Relaxed surfaces of Cs2CrO4 (C2/m)

Miller indices refer to the conventional cell with roughly a = 13.1 Å, b = 6.3 Å, c = 8.1 Å, beta = 115.5°. A slab's termination, or an adsorbate's site, needn't be the most stable one. Unless it was free, the lattice is the bulk crystal's, which may come from another functional.

A (001) slab (4 Cr, 8 Cs and 16 O atoms), relaxed in r2SCAN+U:
28
Lattice="6.2211 0 0 -3.1106 6.652 0 0 0 28.7365" pbc="T T F"
O 3.111 3.735 8.245
O 3.111 6.453 8.297
Cs 0 2.962 8.849
Cs 3.111 0.583 8.912
Cr 3.111 5.078 9.193
O -1.756 5.038 10.134
O 1.756 5.038 10.134
O 1.345 1.595 11.317
O 4.876 1.595 11.317
Cr 0 1.583 12.264
Cs 3.111 3.663 12.575
Cs 0 6.102 12.578
O 0 0.248 13.222
O 0 2.958 13.175
O 3.111 2.473 15.514
O 0 6.414 15.562
Cs 0 3.271 16.159
Cs 3.111 5.71 16.161
Cr 3.111 1.137 16.473
O 1.766 1.126 17.419
O 4.455 1.126 17.419
O -1.756 4.335 18.602
O 1.756 4.335 18.602
Cr 3.111 4.295 19.544
Cs 0 2.138 19.824
Cs 0 6.41 19.888
O 3.111 2.92 20.44
O 3.111 5.638 20.492
